Relaxed structures: Ibam Ba2ZnSb2(010) on P63mc CdSe(11-20)

1 cell of Ba2ZnSb2(010) on 1 of CdSe(11-20), with [001] along [0001]; the film is strained by +4.1% and +1.1% in the plane and −1.1% along its normal. The learned potential PET-MAD placed the film on the substrate, for up to three pairs of terminations. DFT then relaxed up to 6 Å on each side of the interface, with the rest of the substrate held and the rest of the film rigid, and the same atoms of each slab alone.

The strained slab of Ibam Ba2ZnSb2(010) alone (16 Ba, 16 Sb and 8 Zn atoms), relaxed in r2SCAN+rVV10:
40
Lattice="7.0487 0 0 0 7.4971 0 0 0 38.4" pbc="T T F"
Ba 0.339 1.596 6.88
Ba 3.863 5.855 6.879
Sb 3.863 2.213 7.147
Sb 0.339 5.24 7.147
Zn 2.101 3.727 8.716
Zn 5.626 3.726 8.716
Sb 0.339 2.215 10.257
Sb 3.863 5.238 10.257
Ba 3.863 1.494 10.583
Ba 0.339 5.959 10.584
Ba 0.333 2.223 13.8
Ba 3.86 5.224 13.798
Sb 3.857 1.454 14.138
Sb 0.335 5.992 14.137
Zn 2.097 7.468 15.697
Zn 5.619 7.473 15.696
Sb 0.335 1.454 17.255
Sb 3.858 5.988 17.253
Ba 3.857 2.225 17.592
Ba 0.334 5.222 17.592
Ba 0.336 1.475 20.806
Ba 3.857 5.972 20.808
Sb 3.859 2.244 21.145
Sb 0.332 5.203 21.146
Zn 2.094 3.724 22.704
Zn 5.622 3.719 22.706
Sb 0.334 2.24 24.261
Sb 3.859 5.203 24.264
Ba 3.859 1.474 24.6
Ba 0.332 5.974 24.6
Ba 0.338 2.235 27.775
Ba 3.862 5.218 27.778
Sb 3.863 1.49 28.149
Sb 0.341 5.964 28.15
Zn 2.099 7.479 29.658
Zn 5.625 7.476 29.655
Sb 0.337 1.487 31.218
Sb 3.864 5.977 31.219
Ba 3.862 2.13 31.53
Ba 0.339 5.324 31.528
